Relaxed crystal structures

SiH2 (Pnma), relaxed in r2SCAN+rVV10:
{"group": "Pnma", "cell": {"a": 8.601, "b": 3.929, "c": 4.645}, "sites": [["Si", "4c", 0.0637, 0.25, 0.0726], ["H", "4c", 0.2245, 0.25, 0.9531], ["H", "4c", 0.0778, 0.25, 0.3916]]}

GeH2 (Pnma), relaxed in r2SCAN+rVV10:
{"group": "Pnma", "cell": {"a": 8.48, "b": 4.061, "c": 4.703}, "sites": [["Ge", "4c", 0.0648, 0.25, 0.0767], ["H", "4c", 0.2346, 0.25, 0.9652], ["H", "4c", 0.0751, 0.25, 0.401]]}

SiHCl (Pnma), relaxed in r2SCAN+rVV10:
{"group": "Pnma", "cell": {"a": 11.161, "b": 3.914, "c": 5.759}, "sites": [["Si", "4c", 0.0572, 0.25, 0.019], ["H", "4c", 0.1571, 0.25, 0.8499], ["Cl", "4c", 0.1312, 0.25, 0.3498]]}

SnBr2 (Pnma), relaxed in r2SCAN+rVV10:
{"group": "Pnma", "cell": {"a": 5.998, "b": 5.858, "c": 12.054}, "sites": [["Sn", "4c", -0.086, 0.25, 0.1163], ["Br", "4c", 1.0577, 0.25, 0.8738], ["Br", "4c", 0.3769, 0.25, 0.1433]]}

GeCl2 (Pnma), relaxed in r2SCAN+rVV10:
{"group": "Pnma", "cell": {"a": 5.48, "b": 5.426, "c": 11.524}, "sites": [["Ge", "4c", 0.0218, 0.25, 0.113], ["Cl", "4c", 1.0169, 0.25, 0.8981], ["Cl", "4c", 0.436, 0.25, 0.1236]]}

SnBrF (Pnma), relaxed in r2SCAN+rVV10:
{"group": "Pnma", "cell": {"a": 12.174, "b": 4.352, "c": 6.078}, "sites": [["Sn", "4c", 0.1057, 0.25, -0.1439], ["F", "4c", 0.9474, 0.25, 0.0423], ["Br", "4c", 0.1919, 0.25, 0.261]]}

SiHCl (Pnma), relaxed in r2SCAN+rVV10:
{"group": "Pnma", "cell": {"a": 11.838, "b": 3.907, "c": 5.568}, "sites": [["Si", "4c", 0.0522, 0.25, 0.0352], ["Cl", "4c", 0.1854, 0.25, 0.7937], ["H", "4c", 0.0972, 0.25, 0.2841]]}

SiH2 (Pnma), relaxed in r2SCAN+rVV10:
{"group": "Pnma", "cell": {"a": 4.627, "b": 3.873, "c": 10.986}, "sites": [["Si", "4c", 0.0609, 0.25, 0.0539], ["H", "4c", 0.91, 0.25, 0.1736], ["H", "4c", 0.3775, 0.25, 0.0786]]}

SiHF (Pnma), relaxed in r2SCAN+rVV10:
{"group": "Pnma", "cell": {"a": 4.97, "b": 3.968, "c": 8.498}, "sites": [["Si", "4c", 0.1289, 0.25, 0.0095], ["H", "4c", 0.3474, 0.25, 0.8901], ["F", "4c", 0.2773, 0.25, 0.1787]]}

SiF2 (Pnma), relaxed in r2SCAN+rVV10:
{"group": "Pnma", "cell": {"a": 4.937, "b": 4.127, "c": 8.306}, "sites": [["Si", "4c", 0.1196, 0.25, 0.0177], ["F", "4c", 0.3743, 0.25, 0.8986], ["F", "4c", 0.2515, 0.25, 0.1926]]}
